Relaxed surfaces of PbClVO3 (C2/m)

Miller indices refer to the conventional cell with roughly a = 9.3 Å, b = 3.7 Å, c = 11.6 Å, beta = 108.5°. A slab's termination, or an adsorbate's site, needn't be the most stable one. Unless it was free, the lattice is the bulk crystal's, which may come from another functional.

A (001) slab (2 Cl, 6 O, 2 Pb and 2 V atoms), relaxed in r2SCAN+rVV10:
12
Lattice="3.7203 0 0 -1.8601 4.6649 0 0 0 23.5071" pbc="T T F"
Cl 0 4.133 7.227
Pb 0 1.286 8.371
O 1.86 2.502 9.472
O 0 0.252 10.518
V 1.86 3.271 10.941
O 0 3.002 11.327
O 1.86 1.663 12.18
V 0 1.394 12.566
O 1.86 4.413 12.989
O 0 2.163 14.036
Pb 1.86 3.379 15.136
Cl 1.86 0.532 16.28

A (001) slab (4 Cl, 12 O, 4 Pb and 4 V atoms), relaxed in r2SCAN+rVV10 with the first 16 atoms held:
24
Lattice="3.7203 0 0 -1.8601 4.6649 0 0 0 34.6887" pbc="T T F"
V 1.86 3.281 10.946
O 0 3.004 11.324
O 1.86 1.661 12.183
V 0 1.384 12.561
O 1.86 4.41 12.983
O 0 2.16 14.036
Pb 1.86 3.322 15.15
Cl 1.86 0.559 16.227
Cl 1.86 3.116 18.462
Pb 1.86 0.352 19.539
O 0 1.515 20.653
O 0 3.93 21.705
V 0 2.29 22.127
O 1.86 2.014 22.505
O 0 0.671 23.365
V 1.86 0.394 23.743
Cl 0 4.143 7.233
Pb 0 1.303 8.373
O 1.86 2.509 9.476
O 0 0.261 10.52
O 0 3.414 24.169
O 1.86 1.166 25.213
Pb 0 2.371 26.316
Cl 1.86 4.196 27.456
